Relaxed structures from a DFT study of the gas-phase reaction MoO2Br2 + Si(OSiH3)3 → MoOBr2 + Si(O)(OSiH3)3; second reactant: a molecular model of an E′ centre, surface modeled: silica

They can include metastable forms and fragments. Learned potentials proposed many of the starting structures.

The products' complex (2 Br, 9 H, 1 Mo, 5 O and 4 Si atoms, doublet), relaxed in ωB97X-D3(BJ):
21
pbc="F F F"
Mo 0.342 -2.178 -0.358
Br 2.31 -3.506 -0.807
Br 0.142 -2.99 1.937
O 1.202 -0.577 -1.078
O -0.802 -2.84 -1.325
Si 2.213 1.264 1.716
H 2.202 -0.194 1.996
H 3.535 1.683 1.198
H 1.866 2.025 2.938
O 1.051 1.59 0.574
Si 0.307 0.625 -0.473
O -0.518 1.497 -1.533
Si -1.239 1.159 -2.988
H -1.566 -0.288 -3.036
H -0.309 1.515 -4.084
H -2.474 1.971 -3.072
O -0.721 -0.409 0.385
Si -1.688 -0.161 1.749
H -2.643 -1.278 1.839
H -0.828 -0.03 2.942
H -2.382 1.121 1.48

The reactants' complex (2 Br, 9 H, 1 Mo, 5 O and 4 Si atoms, doublet), relaxed in ωB97X-D3(BJ):
21
pbc="F F F"
Mo 0.385 0.274 -2.12
Br 2.166 1.88 -1.83
Br -1.906 0.907 -2.512
O 0.781 -0.31 -3.614
O 0.532 -1.047 -1.118
Si -0.34 3.012 0.198
H 0.883 3.544 0.839
H -1.528 3.35 1.017
H -0.495 3.537 -1.172
O -0.238 1.336 0.105
Si -0.668 0.261 1.32
O 0.64 -0.533 1.836
Si 2.153 -1.114 1.525
H 2.837 -0.246 0.537
H 2.903 -1.094 2.805
H 2.061 -2.504 1.021
O -1.796 -0.738 0.735
Si -2.029 -2.291 0.217
H -2.158 -2.297 -1.259
H -0.895 -3.145 0.642
H -3.287 -2.782 0.829
